Relaxed structures: P-3m1 CaCd2Sb2(0001) on P-3m1 CaO2H2(0001)

4 cells of CaCd2Sb2(0001) on 7 of CaO2H2(0001), with [2-1-10] along [5-4-10]; the film is strained by +1.3% and +1.3% in the plane and −0.8% along its normal. The learned potential PET-MAD placed the film on the substrate, for up to three pairs of terminations. DFT then relaxed up to 6 Å on each side of the interface, with the rest of the substrate held and the rest of the film rigid, and the same atoms of each slab alone.

The interface (40 Ca, 24 Cd, 56 H, 56 O and 24 Sb atoms), relaxed in r2SCAN+rVV10:
200
Lattice="-1.7863 9.2819 0 -7.1452 -6.1879 0 0 0 53.76" pbc="T T F"
H -7.137 -2.073 6.677
H -3.564 -2.073 6.677
H -5.351 1.021 6.677
H -1.778 1.021 6.677
H -7.137 4.114 6.677
H -3.564 4.114 6.677
H -1.778 7.208 6.677
O -7.141 -2.071 7.635
O -3.569 -2.071 7.635
O -5.355 1.023 7.635
O -1.782 1.023 7.635
O -7.141 4.117 7.635
O -3.569 4.117 7.635
O -1.782 7.21 7.635
Ca -5.354 -3.103 8.768
Ca -7.14 -0.009 8.768
Ca -3.567 -0.009 8.768
Ca -8.926 3.085 8.768
Ca -5.354 3.085 8.768
Ca -1.781 3.085 8.768
Ca -3.567 6.179 8.768
O -7.14 -4.133 9.918
O -5.354 -1.039 9.918
O -1.781 -1.039 9.918
O -7.14 2.055 9.918
O -3.567 2.055 9.918
O -5.354 5.149 9.918
O -1.781 5.149 9.918
H -7.145 -4.136 10.88
H -5.359 -1.042 10.88
H -1.786 -1.042 10.88
H -7.145 2.052 10.88
H -3.573 2.052 10.88
H -5.359 5.146 10.88
H -1.786 5.146 10.88
H -7.147 -2.063 11.459
H -3.575 -2.063 11.459
H -5.361 1.031 11.459
H -1.788 1.031 11.459
H -7.147 4.125 11.459
H -3.575 4.125 11.459
H -1.788 7.219 11.459
O -7.145 -2.063 12.421
O -3.573 -2.063 12.421
O -5.359 1.031 12.421
O -1.786 1.031 12.421
O -7.145 4.125 12.421
O -3.573 4.125 12.421
O -1.786 7.219 12.421
Ca -5.359 -3.094 13.57
Ca -7.145 0 13.57
Ca -3.573 0 13.57
Ca 0 0 13.57
Ca -5.359 3.094 13.57
Ca -1.786 3.094 13.57
Ca -3.573 6.188 13.57
O -7.145 -4.125 14.719
O -5.359 -1.031 14.719
O -1.786 -1.031 14.719
O -7.145 2.063 14.719
O -3.573 2.063 14.719
O -5.359 5.157 14.719
O -1.786 5.157 14.719
H -7.145 -4.125 15.686
H -5.359 -1.031 15.686
H -1.786 -1.031 15.686
H -7.145 2.063 15.686
H -3.573 2.063 15.686
H -5.359 5.157 15.686
H -1.786 5.157 15.686
H -7.145 -2.063 16.183
H -3.573 -2.063 16.183
H -5.359 1.031 16.183
H -1.786 1.031 16.183
H -7.145 4.125 16.183
H -3.573 4.125 16.183
H -1.786 7.219 16.183
O -7.145 -2.063 17.15
O -3.573 -2.063 17.15
O -5.359 1.031 17.15
O -1.786 1.031 17.15
O -7.145 4.125 17.15
O -3.573 4.125 17.15
O -1.786 7.219 17.15
Ca -5.359 -3.094 18.299
Ca -7.145 0 18.299
Ca -3.573 0 18.299
Ca 0 0 18.299
Ca -5.359 3.094 18.299
Ca -1.786 3.094 18.299
Ca -3.573 6.188 18.299
O -7.145 -4.125 19.448
O -5.359 -1.031 19.448
O -1.786 -1.031 19.448
O -7.145 2.063 19.448
O -3.573 2.063 19.448
O -5.359 5.157 19.448
O -1.786 5.157 19.448
H -7.128 -4.109 20.411
H -5.34 -1.014 20.411
H -1.774 -1.049 20.411
H -7.181 2.061 20.411
H -3.562 2.053 20.412
H -1.797 5.15 20.411
H -5.386 5.161 20.412
H -3.579 -2.123 20.966
H -7.074 -2.002 20.955
H -1.787 1.029 20.957
H -5.38 1.103 20.997
H -7.11 4.112 21.003
H -3.666 4.126 20.99
H -1.801 7.189 20.982
O -3.585 -2.098 21.929
O -7.111 -2.036 21.917
O -1.804 1.047 21.921
O -1.801 7.219 21.944
O -5.355 1.057 21.959
O -7.114 4.117 21.966
O -3.606 4.129 21.952
Ca -3.598 -0.045 23.018
Ca -1.762 3.147 22.975
Ca -5.364 -3.105 23.125
Ca -7.153 0.015 23.12
Ca -0.005 0.007 23.088
Ca -5.348 3.09 23.139
Ca -3.579 6.201 23.122
O -7.238 -4.124 24.203
O -5.355 -1.015 24.198
O -1.821 -0.997 24.182
O -7.152 2.094 24.188
O -5.348 5.142 24.247
O -1.767 5.138 24.203
O -3.448 2.005 24.413
H -2.645 1.577 24.756
H -7.156 -3.842 25.122
H -1.788 -0.859 25.137
H -7.114 1.985 25.147
H -2.095 5.013 25.104
H -5.271 -1.09 25.154
H -5.457 5.081 25.202
Cd -3.987 2.241 26.671
Cd -6.613 -5.574 27.24
Cd -7.528 -0.869 27.176
Cd -2.984 -2.4 27.258
Sb -5.708 -2.954 27.663
Sb -2.186 0.224 27.724
Sb -3.065 4.72 27.733
Sb -6.548 1.682 27.756
Ca -4.805 -0.353 29.625
Ca -1.268 2.726 29.623
Ca -5.691 4.25 29.626
Ca -2.148 7.361 29.601
Sb -6.602 -5.526 31.392
Sb -3.028 -2.431 31.396
Sb -7.495 -0.88 31.394
Sb -3.921 2.21 31.413
Cd -5.71 -2.952 32.382
Cd -2.138 0.142 32.382
Cd -6.604 1.689 32.382
Cd -3.031 4.783 32.382
Cd -6.601 -5.528 34.353
Cd -3.029 -2.434 34.353
Cd -7.495 -0.887 34.353
Cd -3.922 2.207 34.353
Sb -5.709 -2.95 35.351
Sb -2.136 0.144 35.351
Sb -6.602 1.691 35.351
Sb -3.029 4.785 35.351
Ca -4.816 -0.373 37.128
Ca -1.244 2.721 37.128
Ca -5.709 4.268 37.128
Ca -2.137 7.362 37.128
Sb -6.604 -5.529 38.904
Sb -3.031 -2.435 38.904
Sb -7.497 -0.888 38.904
Sb -3.924 2.206 38.904
Cd -5.71 -2.952 39.902
Cd -2.138 0.142 39.902
Cd -6.604 1.689 39.902
Cd -3.031 4.783 39.902
Cd -6.601 -5.528 41.872
Cd -3.029 -2.434 41.872
Cd -7.495 -0.887 41.872
Cd -3.922 2.207 41.872
Sb -5.709 -2.95 42.87
Sb -2.136 0.144 42.87
Sb -6.602 1.691 42.87
Sb -3.029 4.785 42.87
Ca -4.815 -0.374 44.617
Ca -1.243 2.72 44.617
Ca -5.708 4.267 44.617
Ca -2.136 7.361 44.617
Sb -6.605 -5.527 46.571
Sb -3.032 -2.433 46.571
Sb -7.498 -0.886 46.571
Sb -3.925 2.208 46.571
Cd -5.711 -2.951 47.072
Cd -2.139 0.143 47.072
Cd -6.604 1.69 47.072
Cd -3.032 4.784 47.072

The strained slab of P-3m1 CaCd2Sb2(0001) alone (12 Ca, 24 Cd and 24 Sb atoms), relaxed in r2SCAN+rVV10:
60
Lattice="-1.7863 9.2819 0 -7.1452 -6.1879 0 0 0 33.6" pbc="T T F"
Cd -6.602 -5.534 6.862
Cd -3.029 -2.44 6.862
Cd -7.495 -0.893 6.862
Cd -3.922 2.2 6.862
Sb -5.71 -2.961 7.362
Sb -2.137 0.133 7.362
Sb -6.603 1.68 7.362
Sb -3.03 4.774 7.362
Ca -4.813 -0.378 9.292
Ca -1.24 2.716 9.292
Ca -5.706 4.263 9.292
Ca -2.134 7.357 9.292
Sb -6.596 -5.528 11.066
Sb -3.023 -2.434 11.066
Sb -7.489 -0.887 11.066
Sb -3.917 2.207 11.066
Cd -5.704 -2.957 12.047
Cd -2.132 0.137 12.047
Cd -6.598 1.684 12.047
Cd -3.025 4.778 12.047
Cd -6.595 -5.533 14.018
Cd -3.023 -2.439 14.018
Cd -7.489 -0.892 14.018
Cd -3.916 2.202 14.018
Sb -5.703 -2.954 15.016
Sb -2.13 0.139 15.016
Sb -6.596 1.686 15.016
Sb -3.023 4.78 15.016
Ca -4.81 -0.377 16.793
Ca -1.238 2.717 16.793
Ca -5.703 4.264 16.793
Ca -2.131 7.358 16.793
Sb -6.598 -5.534 18.57
Sb -3.025 -2.44 18.57
Sb -7.491 -0.893 18.57
Sb -3.918 2.201 18.57
Cd -5.704 -2.957 19.567
Cd -2.132 0.137 19.567
Cd -6.598 1.684 19.567
Cd -3.025 4.778 19.567
Cd -6.595 -5.533 21.537
Cd -3.023 -2.439 21.537
Cd -7.489 -0.892 21.537
Cd -3.916 2.202 21.537
Sb -5.703 -2.954 22.535
Sb -2.13 0.139 22.535
Sb -6.596 1.686 22.535
Sb -3.023 4.78 22.535
Ca -4.809 -0.378 24.283
Ca -1.237 2.716 24.283
Ca -5.702 4.263 24.283
Ca -2.13 7.357 24.283
Sb -6.599 -5.532 26.236
Sb -3.026 -2.438 26.236
Sb -7.492 -0.891 26.236
Sb -3.919 2.203 26.236
Cd -5.705 -2.955 26.738
Cd -2.133 0.139 26.738
Cd -6.598 1.686 26.738
Cd -3.026 4.78 26.738
